Relaxed point defects in Ag2CdSnSe3S (Cm)

Each is one defect in a periodic cell, named by the atoms that it adds and removes. Nearby atoms may have rearranged, and its site needn't be the most stable one. Unless it was free, the lattice is the bulk crystal's, which may come from another functional.

Ge in place of one Ag atom (Ag11Cd6GeS6Se18Sn6, charge +3), relaxed in r2SCAN+rVV10:
48
Lattice="4.1094 8.3996 -6.1159 4.1803 8.3996 6.1154 8.2898 -8.3996 -0.0004" pbc="T T T"
S 12.341 0.226 -4.806
S 8.134 4.198 -4.61
Sn 10.274 0.111 -3.163
Cd 10.206 4.227 -3.168
Cd 6.317 8.362 -3.231
Sn 6.194 4.206 -3.134
Se 6.21 -2.148 -1.565
Se 10.441 -1.916 -1.63
Se 10.329 2.103 -1.609
Se 6.163 2.156 -1.612
Se 14.435 6.114 -1.611
Se 6.189 6.268 -1.631
Se 10.34 6.337 -1.594
Se 10.387 10.434 -1.609
Se 6.199 10.462 -1.625
Se 2.005 2.034 -1.448
Ge 8.292 -6.323 -0.072
Ag 4.099 -2.255 -0.012
Ag 8.323 -1.937 -0.039
Ag 8.226 1.921 -0.001
Ag 12.41 2.265 -0.035
Ag 12.379 6.082 0.026
Ag 4.161 6.214 0.038
Ag 8.238 6.453 0.03
Ag 8.291 10.387 -0.015
Ag 12.383 10.603 0.045
Ag 8.233 14.864 0.01
Ag 4.163 2.239 0.052
Se 8.387 -4.303 1.289
Se 4.341 -0.023 1.358
Se 8.465 4.162 1.408
Se 12.493 8.344 1.365
Se 4.223 8.465 1.415
Se 8.346 12.625 1.412
S 4.138 4.232 1.514
S 8.291 -0.03 1.562
S 12.42 4.143 1.586
S 8.18 8.447 1.564
Cd 6.289 4.167 2.937
Cd 10.407 -0.149 2.969
Sn 6.307 -0.024 2.996
Sn 2.237 4.084 2.99
Sn 10.457 4.269 2.987
Cd 14.523 4.318 2.987
Sn 6.213 8.3 2.973
Cd 10.337 8.397 2.954
Se 6.206 6.314 4.532
Se 10.466 2.112 4.669

Ge in place of one Ag atom (Ag11Cd6GeS6Se18Sn6, charge +1), relaxed in r2SCAN+rVV10:
48
Lattice="4.1094 8.3996 -6.1159 4.1803 8.3996 6.1154 8.2898 -8.3996 -0.0004" pbc="T T T"
S 8.176 4.186 -4.579
S 4.052 8.242 -4.408
Cd 10.292 4.166 -3.167
Sn 6.214 4.178 -3.127
Cd 6.268 8.327 -3.077
Sn 10.333 -0.039 -3.034
Se 2.121 2.086 -1.693
Se 6.138 -2.148 -1.612
Se 10.345 2.045 -1.578
Se 6.186 2.139 -1.601
Se 14.451 6.203 -1.626
Se 10.376 6.331 -1.631
Se 10.38 10.433 -1.586
Se 6.193 10.531 -1.593
Se 10.295 -2.074 -1.515
Se 6.227 6.178 -1.549
Ge 8.332 -6.529 -0.03
Ag 4.083 -2.241 0.037
Ag 8.163 -1.963 0.018
Ag 8.248 1.936 0.008
Ag 4.113 2.216 0.03
Ag 12.409 2.244 0.012
Ag 4.121 6.141 0.009
Ag 12.396 6.167 0.03
Ag 8.332 6.438 0.011
Ag 8.277 10.379 -0.007
Ag 12.451 10.608 0.027
Ag 8.232 14.868 -0.045
Se 8.396 -4.243 1.374
Se 4.258 -0.009 1.424
Se 8.396 4.189 1.388
Se 4.257 8.398 1.383
Se 12.567 8.386 1.428
Se 8.41 12.621 1.374
S 4.109 4.185 1.547
S 12.383 4.198 1.54
S 8.239 8.41 1.515
S 8.241 -0.01 1.551
Cd 10.394 -0.053 2.927
Sn 10.405 4.249 2.945
Cd 14.546 4.306 2.897
Sn 6.275 8.365 2.937
Cd 10.373 8.408 2.939
Sn 6.278 -0.002 2.996
Sn 2.16 4.147 2.987
Cd 6.254 4.184 2.969
Se 10.405 2.175 4.48
Se 6.227 6.37 4.509

Ge in place of one Ag atom (Ag11Cd6GeS6Se18Sn6, charge -1), loosely relaxed in r2SCAN+rVV10:
48
Lattice="4.1094 8.3996 -6.1159 4.1803 8.3996 6.1154 8.2898 -8.3996 -0.0004" pbc="T T T"
S 8.134 4.225 -4.618
S 4.161 8.339 -4.194
Cd 10.392 4.031 -3.398
Cd 6.241 0.154 -3.133
Sn 6.236 4.314 -3.08
Sn 10.384 -0.029 -2.953
Cd 6.327 8.709 -2.887
Se 10.434 6.204 -1.736
Se 6.227 -2.038 -1.621
Se 1.934 2.043 -1.638
Se 6.245 6.355 -1.566
Se 10.456 10.368 -1.638
Se 10.258 2.086 -1.534
Se 6.124 2.27 -1.543
Se 6.354 10.918 -1.537
Se 10.282 -2.085 -1.443
Se 14.809 6.689 -1.407
Ge 7.903 -7.004 -0.402
Ag 12.46 2.396 -0.166
Ag 12.583 6.206 -0.19
Ag 8.397 6.492 -0.052
Ag 4.166 -2.156 0.031
Ag 8.395 10.398 -0.002
Ag 8.174 1.859 0.097
Ag 3.968 2.312 0.052
Ag 4.162 6.147 0.061
Ag 12.495 10.568 0.069
Ag 8.172 -2.469 0.188
Ag 8.55 14.924 0.207
Se 8.222 -4.944 1.011
Se 8.342 4.231 1.306
Se 4.309 8.514 1.279
S 8.21 -0.239 1.417
Se 4.231 0.054 1.46
S 12.387 4.313 1.467
S 8.289 8.428 1.538
Se 12.611 8.372 1.484
Se 8.401 12.61 1.465
S 4.049 4.236 1.612
Cd 10.394 0.013 2.783
Sn 10.373 4.434 2.835
Sn 10.143 -3.765 2.929
Cd 6.178 4.159 2.912
Sn 6.269 8.377 2.912
Sn 6.307 -0.08 2.95
Cd 14.48 4.293 2.951
Se 10.159 2.295 4.188
Se 6.312 6.352 4.465

Ge in place of one Ag atom (Ag11Cd6GeS6Se18Sn6, atomic moments summing to 0.7 μB), loosely relaxed in r2SCAN+rVV10:
48
Lattice="4.1094 8.3996 -6.1159 4.1803 8.3996 6.1154 8.2898 -8.3996 -0.0004" pbc="T T T"
S 8.133 4.224 -4.63
S 4.111 8.348 -4.209
Cd 10.34 4.095 -3.343
Sn 6.224 4.263 -3.108
Sn 10.354 0.001 -2.935
Cd 6.326 8.5 -2.931
Se 6.15 -2.048 -1.65
Se 2.042 2.144 -1.668
Se 10.417 6.253 -1.726
Se 6.168 2.212 -1.594
Se 10.48 10.406 -1.631
Se 10.267 2.122 -1.539
Se 6.222 6.252 -1.53
Se 14.649 6.452 -1.528
Se 6.321 10.724 -1.549
Se 10.289 -2.051 -1.439
Ge 8.112 -6.854 -0.325
Ag 12.445 2.362 -0.121
Ag 12.49 6.175 -0.104
Ag 8.387 6.519 -0.051
Ag 4.089 -2.185 -0.004
Ag 4.071 2.242 0.033
Ag 8.414 10.424 -0.01
Ag 8.12 -2.308 0.087
Ag 8.184 1.899 0.097
Ag 4.132 6.178 0.096
Ag 12.512 10.571 0.076
Ag 8.359 15.002 0.132
Se 8.264 -4.745 1.066
Se 8.362 4.248 1.318
Se 4.268 8.513 1.334
S 8.223 -0.173 1.449
Se 4.241 0.016 1.446
Se 8.413 12.662 1.403
S 12.394 4.268 1.505
Se 12.621 8.359 1.463
S 8.249 8.455 1.519
S 4.121 4.193 1.572
Sn 10.316 -4.045 2.926
Cd 10.372 0.01 2.853
Sn 10.379 4.395 2.855
Cd 14.533 4.378 2.911
Sn 6.259 8.43 2.923
Cd 10.404 8.513 2.918
Sn 6.305 -0.038 2.954
Cd 6.246 4.207 2.951
Se 10.277 2.293 4.299
Se 6.218 6.419 4.485

Ge in place of one Ag atom (Ag11Cd6GeS6Se18Sn6, charge +2, atomic moments summing to 0.7 μB), relaxed in r2SCAN+rVV10:
48
Lattice="4.1094 8.3996 -6.1159 4.1803 8.3996 6.1154 8.2898 -8.3996 -0.0004" pbc="T T T"
S 12.331 0.069 -4.62
S 8.153 4.189 -4.592
Cd 10.244 4.196 -3.159
Cd 6.28 8.343 -3.178
Sn 10.299 0.036 -3.112
Sn 6.203 4.181 -3.127
Se 6.179 -2.164 -1.579
Se 10.392 -1.998 -1.586
Se 2.091 2.028 -1.563
Se 6.185 2.133 -1.609
Se 10.34 2.065 -1.597
Se 6.199 6.227 -1.605
Se 14.462 6.156 -1.591
Se 10.351 6.325 -1.597
Se 10.373 10.42 -1.594
Se 6.197 10.485 -1.613
Ge 8.303 -6.386 -0.043
Ag 4.085 -2.25 0.012
Ag 8.269 -1.949 -0.026
Ag 8.246 1.909 0.006
Ag 12.414 2.253 -0.015
Ag 12.39 6.102 0.03
Ag 4.152 6.186 0.036
Ag 8.267 6.423 0.023
Ag 8.276 10.388 -0.003
Ag 12.399 10.599 0.047
Ag 8.256 14.868 0.008
Ag 4.167 2.23 0.056
Se 8.397 -4.232 1.371
Se 4.303 -0.023 1.391
Se 8.427 4.159 1.4
Se 4.238 8.435 1.41
Se 12.518 8.351 1.392
Se 8.369 12.618 1.406
S 4.119 4.212 1.536
S 8.208 8.416 1.533
S 8.266 -0.033 1.565
S 12.398 4.156 1.577
Cd 10.347 8.381 2.949
Cd 10.398 -0.117 2.96
Sn 6.291 -0.029 3.003
Sn 2.201 4.121 3.007
Cd 6.268 4.156 2.953
Sn 10.424 4.241 2.976
Cd 14.527 4.275 2.963
Sn 6.249 8.318 2.957
Se 6.216 6.323 4.516
Se 10.399 2.129 4.567
